Relaxed surfaces of RbTa22Nb4S4 (P4/mmm)

Miller indices refer to the conventional cell with roughly a = 4.7 Å, c = 26.9 Å. A slab's termination, or an adsorbate's site, needn't be the most stable one. Unless it was free, the lattice is the bulk crystal's, which may come from another functional.

A (102) slab (12 Nb, 3 Rb, 12 S and 66 Ta atoms), relaxed in r2SCAN with the first 64 atoms held:
93
Lattice="4.6889 0 0 0 28.5878 0 0 0 34.1427" pbc="T T F"
S 2.344 13.651 12.379
Ta 0 0.023 12.611
Nb 0 14.661 12.73
Ta 2.344 21.646 12.674
Ta 2.344 1.578 13.151
Ta 0 23.184 13.208
Ta 2.344 16.229 13.275
Ta 0 3.156 13.699
Ta 2.344 24.743 13.749
Ta 0 17.741 13.8
Ta 2.344 4.668 14.224
Ta 2.344 19.32 14.348
Ta 0 26.301 14.29
S 0 12.882 14.594
Nb 0 6.236 14.768
Ta 2.344 27.839 14.825
Nb 2.344 13.859 14.933
Ta 0 20.874 14.888
S 2.344 7.246 15.119
Ta 0 0.809 15.365
Ta 2.344 22.415 15.423
Ta 0 15.46 15.489
Ta 2.344 2.385 15.913
Rb 0 9.68 15.964
Ta 2.344 16.974 16.015
Ta 0 23.973 15.964
Ta 0 3.899 16.439
Ta 2.344 25.532 16.505
Ta 0 18.551 16.563
S 2.344 12.113 16.809
Nb 2.344 5.5 16.995
Ta 0 27.073 17.04
Ta 2.344 20.108 17.103
Nb 0 13.123 17.16
S 0 6.477 17.334
Ta 2.344 0.039 17.58
Ta 0 21.646 17.638
Ta 2.344 14.691 17.704
Ta 0 1.618 18.128
Ta 0 16.203 18.229
Ta 2.344 23.204 18.179
Ta 2.344 3.13 18.653
Ta 0 24.763 18.72
Ta 2.344 17.781 18.777
S 0 11.344 19.024
Nb 0 4.698 19.198
Ta 0 19.336 19.317
Ta 2.344 26.301 19.254
Nb 2.344 12.321 19.363
S 2.344 5.708 19.549
Ta 0 27.858 19.795
Ta 0 13.922 19.919
Ta 2.344 20.877 19.852
Ta 2.344 0.847 20.342
Rb 0 8.141 20.393
Ta 2.344 15.436 20.445
Ta 0 22.435 20.393
Ta 0 2.361 20.868
Ta 2.344 23.994 20.935
Ta 0 17.012 20.992
Nb 2.344 3.962 21.424
Ta 2.344 18.569 21.533
Ta 0 25.534 21.47
S 0 4.939 21.763
S 2.344 15.873 7.835
Nb 0 16.443 8.511
Ta 2.344 18.088 8.93
Ta 0 19.405 9.498
Ta 2.344 20.946 10.023
S 0 14.513 10.152
Nb 2.344 15.459 10.504
Ta 0 22.423 10.554
Ta 0 17.082 11.074
Ta 2.344 23.951 11.096
Rb 0 11.393 11.404
Ta 0 25.51 11.637
Ta 2.344 18.588 11.658
Ta 0 20.12 12.172
Ta 2.344 27.035 12.156
Ta 0 20.143 21.985
Ta 2.344 27.053 21.967
Ta 0 0.002 22.479
Ta 2.344 21.67 22.505
Ta 0 23.228 23.047
Ta 2.344 1.509 23.065
Nb 0 3.135 23.636
Ta 2.344 24.754 23.59
S 2.344 4.04 23.984
Ta 0 26.233 24.116
Ta 2.344 27.773 24.639
Ta 0 0.512 25.204
Nb 2.344 2.158 25.635
S 0 2.702 26.329

A (102) slab (12 Nb, 3 Rb, 12 S and 66 Ta atoms), relaxed in r2SCAN with the first 64 atoms held:
93
Lattice="4.6889 0 0 0 28.5878 0 0 0 34.1427" pbc="T T F"
S 0 12.882 12.379
Ta 2.344 27.839 12.61
Nb 2.344 13.859 12.719
Ta 0 20.874 12.673
Ta 0 0.809 13.151
Ta 2.344 22.415 13.208
Ta 0 15.46 13.275
Ta 2.344 2.385 13.698
Rb 0 9.68 13.749
Ta 0 23.973 13.749
Ta 2.344 16.974 13.8
Ta 0 3.899 14.224
Ta 0 18.551 14.348
Ta 2.344 25.532 14.29
S 2.344 12.113 14.594
Nb 2.344 5.5 14.78
Ta 0 27.073 14.825
Nb 0 13.123 14.945
Ta 2.344 20.108 14.889
S 0 6.477 15.119
Ta 2.344 0.039 15.365
Ta 0 21.646 15.423
Ta 2.344 14.691 15.489
Ta 0 1.618 15.913
Ta 0 16.203 16.015
Ta 2.344 23.204 15.964
Ta 2.344 3.13 16.439
Ta 0 24.763 16.505
Ta 2.344 17.781 16.563
S 0 11.344 16.809
Nb 0 4.698 16.983
Ta 2.344 26.301 17.039
Nb 2.344 12.321 17.148
Ta 0 19.336 17.103
S 2.344 5.708 17.334
Ta 2.344 20.877 17.638
Ta 0 27.858 17.58
Ta 0 13.922 17.704
Ta 2.344 0.847 18.127
Rb 0 8.141 18.179
Ta 2.344 15.436 18.23
Ta 0 22.435 18.179
Ta 0 2.361 18.653
Ta 2.344 23.994 18.72
Ta 0 17.012 18.777
S 2.344 10.575 19.024
Nb 2.344 3.962 19.209
Ta 2.344 18.569 19.318
Ta 0 25.534 19.255
Nb 0 11.585 19.374
S 0 4.939 19.549
Ta 2.344 27.089 19.795
Ta 2.344 13.152 19.919
Ta 0 20.108 19.852
Ta 0 0.08 20.343
Ta 0 14.665 20.444
Ta 2.344 21.666 20.393
Ta 2.344 1.592 20.868
Ta 0 23.225 20.935
Ta 2.344 16.243 20.992
Nb 0 3.16 21.413
Ta 0 17.798 21.532
Ta 2.344 24.763 21.469
S 2.344 4.17 21.763
S 0 15.067 7.847
Rb 0 11.898 8.447
Nb 2.344 15.696 8.535
Ta 0 17.315 8.933
Ta 2.344 18.636 9.502
Ta 0 20.182 10.019
S 2.344 13.705 10.118
Nb 0 14.729 10.539
Ta 2.344 21.653 10.55
Ta 2.344 16.317 11.094
Ta 0 23.183 11.096
Ta 2.344 24.74 11.635
Ta 0 17.821 11.656
Ta 2.344 19.348 12.172
Ta 0 26.265 12.156
Ta 2.344 19.372 21.985
Ta 0 26.279 21.968
Ta 0 20.901 22.506
Ta 2.344 27.814 22.48
Ta 2.344 22.456 23.048
Ta 0 0.732 23.067
Nb 2.344 2.364 23.629
Ta 0 23.982 23.59
S 0 3.256 23.977
Ta 2.344 25.463 24.116
Ta 0 27.001 24.642
Ta 2.344 28.329 25.204
Nb 0 1.391 25.637
S 2.344 1.928 26.334

A (210) slab (20 Nb, 5 Rb, 20 S and 110 Ta atoms), relaxed in r2SCAN with the first 62 atoms held:
155
Lattice="10.4847 0 0 0 27.006 0 0 0 25.3363" pbc="T T F"
Ta 6.291 0 11.095
Ta 1.048 1.65 11.095
Ta 6.291 3.281 11.095
Ta 1.048 4.926 11.095
Ta 6.291 6.597 11.095
Ta 1.048 8.198 11.095
Nb 6.291 9.858 11.095
S 1.048 10.927 11.095
Rb 6.291 13.503 11.095
S 1.048 16.079 11.095
Nb 6.291 17.148 11.095
Ta 1.048 18.808 11.095
Ta 6.291 20.409 11.095
Ta 1.048 22.079 11.095
Ta 6.291 23.725 11.095
Ta 1.048 25.356 11.095
Ta 9.436 0 12.144
Ta 4.194 1.65 12.144
Ta 9.436 3.278 12.144
Ta 4.194 4.926 12.144
Ta 9.436 6.595 12.144
Ta 4.194 8.198 12.144
Nb 9.436 9.893 12.144
S 4.194 10.927 12.144
S 4.194 16.079 12.144
Nb 9.436 17.113 12.144
Ta 4.194 18.808 12.144
Ta 9.436 20.411 12.144
Ta 4.194 22.079 12.144
Ta 9.436 23.728 12.144
Ta 4.194 25.356 12.144
Ta 2.097 0 13.192
Ta 7.339 1.65 13.192
Ta 2.097 3.281 13.192
Ta 7.339 4.926 13.192
Ta 2.097 6.597 13.192
Ta 7.339 8.198 13.192
Nb 2.097 9.858 13.192
S 7.339 10.927 13.192
Rb 2.097 13.503 13.192
S 7.339 16.079 13.192
Nb 2.097 17.148 13.192
Ta 7.339 18.808 13.192
Ta 2.097 20.409 13.192
Ta 7.339 22.079 13.192
Ta 2.097 23.725 13.192
Ta 7.339 25.356 13.192
Ta 5.242 0 14.241
Ta 0 1.65 14.241
Ta 5.242 3.278 14.241
Ta 0 4.926 14.241
Ta 5.242 6.595 14.241
Ta 0 8.198 14.241
Nb 5.242 9.893 14.241
S 0 10.927 14.241
S 0 16.079 14.241
Nb 5.242 17.113 14.241
Ta 0 18.808 14.241
Ta 5.242 20.411 14.241
Ta 0 22.079 14.241
Ta 5.242 23.728 14.241
Ta 0 25.356 14.241
S 1.903 10.317 7.737
S 1.903 16.689 7.737
Ta 7.475 6.442 8.084
Ta 2.356 7.951 8.104
Nb 7.428 9.29 8.11
Nb 7.428 17.716 8.11
Ta 2.356 19.055 8.104
Ta 7.475 20.564 8.084
Ta 7.43 0 8.198
Ta 2.172 1.619 8.191
Ta 7.43 3.259 8.201
Ta 2.244 4.867 8.172
Ta 2.244 22.139 8.172
Ta 7.43 23.747 8.201
Ta 2.172 25.387 8.191
Rb 1.071 13.503 8.464
S 5.298 10.54 8.857
S 5.298 16.466 8.857
Ta 0.063 0 8.998
Ta 5.309 1.625 8.995
Ta 0.085 3.302 8.998
Ta 5.282 4.863 8.968
Ta 0.088 6.551 8.964
Ta 5.237 7.931 8.953
Ta 5.237 19.075 8.953
Ta 0.088 20.455 8.964
Ta 5.282 22.143 8.968
Ta 0.085 23.704 8.998
Ta 5.309 25.381 8.995
Nb 10.445 9.582 9.071
Nb 10.445 17.424 9.071
Nb 3.165 9.835 9.973
S 8.412 10.765 9.958
S 8.412 16.241 9.958
Nb 3.165 17.171 9.973
Ta 3.134 0 10.079
Ta 8.387 1.644 10.072
Ta 3.14 3.253 10.085
Ta 8.388 4.914 10.076
Ta 3.158 6.499 10.144
Ta 8.384 8.06 10.109
Ta 8.384 18.946 10.109
Ta 3.158 20.507 10.144
Ta 8.388 22.092 10.076
Ta 3.14 23.753 10.085
Ta 8.387 25.362 10.072
Ta 8.373 6.501 15.191
Ta 3.147 8.066 15.226
Ta 3.147 18.94 15.226
Ta 8.373 20.505 15.191
Ta 8.399 0 15.258
Ta 3.147 1.646 15.264
Ta 8.394 3.253 15.252
Ta 3.147 4.92 15.261
Ta 3.147 22.086 15.261
Ta 8.394 23.753 15.252
Ta 3.147 25.36 15.264
Nb 8.358 9.83 15.357
S 3.119 10.79 15.375
S 3.119 16.216 15.375
Nb 8.358 17.176 15.357
Ta 0.986 0 16.337
Ta 6.223 1.624 16.342
Ta 0.965 3.302 16.338
Nb 1.081 9.602 16.268
Nb 1.081 17.404 16.268
Ta 0.965 23.704 16.338
Ta 6.223 25.382 16.342
Ta 6.253 4.864 16.363
Ta 0.96 6.554 16.372
Ta 6.297 7.95 16.374
Ta 6.297 19.056 16.374
Ta 0.96 20.452 16.372
Ta 6.253 22.142 16.363
S 6.233 10.57 16.505
S 6.233 16.435 16.505
Rb 9.378 13.503 16.6
Rb 4.641 13.503 16.847
Ta 4.101 0 17.138
Ta 9.363 1.62 17.145
Ta 4.106 3.263 17.134
Ta 4.106 23.743 17.134
Ta 9.363 25.386 17.145
Ta 9.294 4.868 17.163
Ta 4.072 6.459 17.24
Ta 9.181 7.953 17.227
Nb 4.089 9.29 17.229
Nb 4.089 17.716 17.229
Ta 9.181 19.053 17.227
Ta 4.072 20.547 17.24
Ta 9.294 22.138 17.163
S 9.613 10.323 17.597
S 9.613 16.683 17.597
